Relaxed crystal structures

Ba3Bi2O7 (I4/mmm), relaxed in r2SCAN:
{"group": "I4/mmm", "cell": {"a": 4.376, "c": 22.163}, "sites": [["Ba", "2a", 0, 0, 0], ["Ba", "4e", 0, 0, 0.186], ["Bi", "4e", 0, 0, 0.3998], ["O", "2b", 0, 0, 0.5], ["O", "4e", 0, 0, 0.3006], ["O", "8g", 0, 0.5, 0.0987]]}

Ba2Ti5O9 (P4/mmm), relaxed in PBEsol:
{"group": "P4/mmm", "cell": {"a": 3.981, "c": 12.16}, "sites": [["Ba", "2h", 0.5, 0.5, 0.164], ["Ti", "1a", 0, 0, 0], ["Ti", "2g", 0, 0, 0.3224], ["Ti", "2e", 0, 0.5, 0.5], ["O", "2f", 0, 0.5, 0], ["O", "2g", 0, 0, 0.1634], ["O", "4i", 0, 0.5, 0.3319], ["O", "1d", 0.5, 0.5, 0.5]]}

Ba3B12O2 (I4/mmm), relaxed in r2SCAN:
{"group": "I4/mmm", "cell": {"a": 4.234, "c": 23.467}, "sites": [["Ba", "2b", 0, 0, 0.5], ["Ba", "4e", 0, 0, 0.3154], ["B", "4e", 0, 0, 0.0375], ["B", "4e", 0, 0, 0.1431], ["B", "16n", 0, 0.2965, 0.0905], ["O", "4e", 0, 0, 0.2032]]}

Ba7B38O6 (R-3), relaxed in r2SCAN:
{"group": "R-3", "cell": {"a": 16.06, "c": 7.616}, "sites": [["Ba", "3b", 0, 0, 0.5], ["Ba", "18f", 0.0465, 0.2346, 0.1618], ["B", "6c", 0, 0, 0.1071], ["B", "18f", 0.2291, 0.1219, 0.4364], ["B", "18f", 0.2551, 0.2624, 0.2441], ["B", "18f", 0.3118, 0.2484, 0.4375], ["B", "18f", 0.1727, 0.1407, 0.2608], ["B", "18f", 0.1891, 0.2108, 0.4422], ["B", "18f", 0.2965, 0.1783, 0.2391], ["O", "18f", 0.0851, 0.0891, 0.1716]]}

BaBe4O5 (C2), relaxed in r2SCAN:
{"group": "C2", "cell": {"a": 4.654, "b": 8.07, "c": 16.193, "beta": 96.31}, "sites": [["Ba", "4c", 0.8945, 0, 0.2154], ["Ba", "2b", 0, 0.6689, 0.5], ["Be", "4c", 0.8292, 0.0203, 0.0407], ["Be", "4c", 0.8408, 0.3332, 0.0502], ["Be", "4c", 0.8691, 0.6752, 0.1078], ["Be", "4c", 0.945, 0.3349, 0.3567], ["Be", "4c", 0.9281, 0.6685, 0.3154], ["Be", "4c", 0.9606, 0.0019, 0.3977], ["O", "4c", 0.1874, 0.0123, 0.0627], ["O", "4c", 0.1911, 0.3416, 0.0626], ["O", "4c", 0.1967, 0.675, 0.0819], ["O", "4c", 0.883, 0.669, 0.2126], ["O", "4c", 0.279, 0.0015, 0.3571], ["O", "4c", 0.2782, 0.335, 0.3573], ["O", "4c", 0.2783, 0.6685, 0.3562], ["O", "2b", 0, 0.0027, 0.5]]}

Ba3B16O8 (C2), relaxed in r2SCAN:
{"group": "C2", "cell": {"a": 31.404, "b": 4.321, "c": 4.355, "beta": 89.36}, "sites": [["Ba", "2b", 0, 0.5, 0.5], ["Ba", "4c", 0.144, 0.4607, 0.4851], ["B", "4c", 0.0278, -0.0029, -0.0001], ["B", "4c", 0.0667, 0.2954, -0.001], ["B", "4c", 0.068, 0.7036, -0.0003], ["B", "4c", 0.0667, -0.0005, 0.2931], ["B", "4c", 0.0676, 0.0003, 0.7027], ["B", "4c", 0.1049, 0.006, -0.0002], ["B", "4c", 0.1898, -0.048, -0.0772], ["B", "4c", 0.2311, -0.17, 0.4311], ["O", "4c", 0.1499, 0.0496, 0.0429], ["O", "4c", 0.1913, -0.0473, 0.6097], ["O", "4c", 0.2201, 0.8574, 0.1039], ["O", "4c", 0.2321, 0.5048, 0.5003]]}

Ba5B29O4 (C2), relaxed in r2SCAN:
{"group": "C2", "cell": {"a": 89.477, "b": 4.267, "c": 4.289, "beta": 92.99}, "sites": [["Ba", "4c", 0.0239, 0.5016, 0.526], ["Ba", "4c", 0.0716, 0.5016, 0.5779], ["Ba", "4c", 0.1194, 0.5017, 0.6299], ["Ba", "4c", 0.167, 0.5, 0.6802], ["Ba", "4c", 0.2168, 0.5084, 0.7396], ["B", "2a", 0, 0.2959, 0], ["B", "2a", 0, 0.7074, 0], ["B", "4c", 0, 0.0017, 0.2937], ["B", "4c", 0.0141, 0.0017, 0.0153], ["B", "4c", 0.0337, 0.0017, 0.0367], ["B", "4c", 0.0477, 0.2959, 0.0519], ["B", "4c", 0.0477, 0.7074, 0.0519], ["B", "4c", 0.0477, 0.0017, 0.3457], ["B", "4c", 0.0477, 0.0017, 0.7582], ["B", "4c", 0.0618, 0.0016, 0.0672], ["B", "4c", 0.0814, 0.0016, 0.0886], ["B", "4c", 0.0955, 0.2959, 0.1039], ["B", "4c", 0.0955, 0.7074, 0.1039], ["B", "4c", 0.0955, 0.0016, 0.3976], ["B", "4c", 0.0955, 0.0016, 0.8102], ["B", "4c", 0.1095, 0.0016, 0.1192], ["B", "4c", 0.1292, 0.0018, 0.1407], ["B", "4c", 0.1432, 0.2961, 0.1559], ["B", "4c", 0.1432, 0.7075, 0.156], ["B", "4c", 0.1432, 0.0017, 0.4497], ["B", "4c", 0.1432, 0.0017, 0.8623], ["B", "4c", 0.1573, 0.0024, 0.1718], ["B", "4c", 0.1769, 0.0008, 0.1918], ["B", "4c", 0.191, 0.2955, 0.2036], ["B", "4c", 0.1906, 0.7025, 0.204], ["B", "4c", 0.1909, -0.0027, 0.5013], ["B", "4c", 0.1907, -0.002, 0.909], ["B", "4c", 0.2042, -0.0054, 0.2157], ["B", "4c", 0.2348, 0.0548, 0.3122], ["B", "4c", 0.2498, 0.5287, 0.1749], ["O", "4c", 0.22, -0.0472, 0.1936], ["O", "4c", 0.2368, -0.0201, 0.6355], ["O", "4c", 0.2362, 0.3891, 0.2596], ["O", "4c", 0.2468, 0.8867, 0.1352]]}

Ba3B16O8 (C2), relaxed in r2SCAN:
{"group": "C2", "cell": {"a": 29.944, "b": 4.267, "c": 4.336, "beta": 99.08}, "sites": [["Ba", "2b", 0, 0.5, 0.5], ["Ba", "4c", 0.15, 0.5107, 0.6675], ["B", "4c", 0.0296, 0.0033, 0.0308], ["B", "4c", 0.072, 0.2975, 0.0742], ["B", "4c", 0.071, 0.7042, 0.0738], ["B", "4c", 0.072, 0.9989, 0.3707], ["B", "4c", 0.0712, 0.9996, 0.7799], ["B", "4c", 0.1121, 0.9961, 0.1154], ["B", "4c", 0.2042, 0.0561, 0.2785], ["B", "4c", 0.2495, 0.5302, 0.1748], ["O", "4c", 0.1597, 0.9525, 0.1286], ["O", "4c", 0.2104, 0.9818, 0.6044], ["O", "4c", 0.2084, 0.3903, 0.2287], ["O", "4c", 0.2402, 0.888, 0.1259]]}

BaB8 (Im-3m), relaxed in r2SCAN:
{"group": "Im-3m", "cell": {"a": 8.472}, "sites": [["Ba", "6b", 0, 0.5, 0.5], ["B", "48k", 0.2489, 0.2489, 0.1009]]}

BaB8 (P4/mmm), relaxed in r2SCAN:
{"group": "P4/mmm", "cell": {"a": 4.242, "c": 16.899}, "sites": [["Ba", "2h", 0.5, 0.5, 0.2436], ["Ba", "1d", 0.5, 0.5, 0.5], ["B", "2g", 0, 0, 0.0479], ["B", "8s", 0.3002, 0, 0.1215], ["B", "2g", 0, 0, 0.1967], ["B", "2g", 0, 0, 0.2991], ["B", "8s", 0.2957, 0, 0.3738], ["B", "2g", 0, 0, 0.4483]]}

Ba5B29O4 (P21/c), relaxed in r2SCAN:
{"group": "P2_1/a", "cell": {"a": 89.477, "b": 4.267, "c": 4.289, "beta": 92.99}, "sites": [["Ba", "4e", 0.0239, 0.5, 0.526], ["Ba", "4e", 0.0716, 0.5, 0.5779], ["Ba", "4e", 0.1194, 0.5002, 0.63], ["Ba", "4e", 0.167, 0.4985, 0.6803], ["Ba", "4e", 0.2168, 0.5069, 0.7396], ["B", "4e", 0, 0.2943, 0], ["B", "4e", 0, 0, 0.2937], ["B", "4e", 0.0141, 0, 0.0153], ["B", "4e", 0.0337, 0, 0.0367], ["B", "4e", 0.0477, 0.2943, 0.052], ["B", "4e", 0.0477, 0.7058, 0.052], ["B", "4e", 0.0477, 0, 0.3457], ["B", "4e", 0.0477, 0, 0.7582], ["B", "4e", 0.0618, 0, 0.0672], ["B", "4e", 0.0814, 0, 0.0886], ["B", "4e", 0.0955, 0.2943, 0.1039], ["B", "4e", 0.0955, 0.7058, 0.1039], ["B", "4e", 0.0955, 0.0001, 0.3976], ["B", "4e", 0.0955, 0.0001, 0.8102], ["B", "4e", 0.1095, 0, 0.1192], ["B", "4e", 0.1292, 0.0003, 0.1407], ["B", "4e", 0.1432, 0.2946, 0.1559], ["B", "4e", 0.1432, 0.706, 0.156], ["B", "4e", 0.1432, 0.0001, 0.4498], ["B", "4e", 0.1432, 0.0002, 0.8623], ["B", "4e", 0.1573, 0.0009, 0.1719], ["B", "4e", 0.1769, -0.0007, 0.1918], ["B", "4e", 0.191, 0.294, 0.2037], ["B", "4e", 0.1906, 0.7009, 0.2041], ["B", "4e", 0.1909, -0.0042, 0.5013], ["B", "4e", 0.1907, -0.0035, 0.909], ["B", "4e", 0.2042, -0.0069, 0.2157], ["B", "4e", 0.2348, 0.0533, 0.3122], ["B", "4e", 0.2498, 0.5272, 0.1749], ["O", "4e", 0.22, -0.0487, 0.1936], ["O", "4e", 0.2368, -0.0216, 0.6355], ["O", "4e", 0.2362, 0.3876, 0.2596], ["O", "4e", 0.2468, 0.8852, 0.1352]]}

Ba5B29O4 (C2), relaxed in r2SCAN:
{"group": "C2", "cell": {"a": 91.342, "b": 4.279, "c": 4.293, "beta": 89.65}, "sites": [["Ba", "4c", 0.0233, 0.499, 0.497], ["Ba", "4c", 0.07, 0.499, 0.491], ["Ba", "4c", 0.1167, 0.499, 0.4848], ["Ba", "4c", 0.1634, 0.5, 0.4814], ["Ba", "4c", 0.2132, 0.4819, 0.4666], ["B", "2a", 0, 0.2931, 0], ["B", "2a", 0, 0.705, 0], ["B", "4c", 0, -0.001, 0.2936], ["B", "4c", 0.0137, -0.001, -0.0018], ["B", "4c", 0.033, -0.001, -0.0042], ["B", "4c", 0.0467, 0.2931, -0.006], ["B", "4c", 0.0467, 0.705, -0.006], ["B", "4c", 0.0467, -0.001, 0.2876], ["B", "4c", 0.0467, -0.001, 0.7003], ["B", "4c", 0.0604, -0.001, -0.0078], ["B", "4c", 0.0797, -0.0009, -0.0103], ["B", "4c", 0.0934, 0.2931, -0.0121], ["B", "4c", 0.0934, 0.705, -0.0121], ["B", "4c", 0.0934, -0.001, 0.2816], ["B", "4c", 0.0934, -0.0009, 0.6943], ["B", "4c", 0.1071, -0.0009, -0.0138], ["B", "4c", 0.1264, -0.001, -0.0166], ["B", "4c", 0.1401, 0.293, -0.0182], ["B", "4c", 0.1401, 0.7049, -0.0181], ["B", "4c", 0.1401, -0.001, 0.2753], ["B", "4c", 0.1401, -0.001, 0.688], ["B", "4c", 0.1538, -0.0013, -0.021], ["B", "4c", 0.173, -0.0001, -0.0208], ["B", "4c", 0.1865, 0.2974, -0.0183], ["B", "4c", 0.1867, 0.7041, -0.0178], ["B", "4c", 0.1863, 0.0007, 0.2765], ["B", "4c", 0.1868, 0.0011, 0.6835], ["B", "4c", 0.1995, 0.0036, -0.0149], ["B", "4c", 0.2291, -0.0293, -0.0825], ["B", "4c", 0.2436, -0.1366, 0.4266], ["O", "4c", 0.215, 0.0229, 0.0453], ["O", "4c", 0.2296, -0.0188, 0.6014], ["O", "4c", 0.2402, 0.9077, 0.097], ["O", "4c", 0.2438, 0.5342, 0.4888]]}
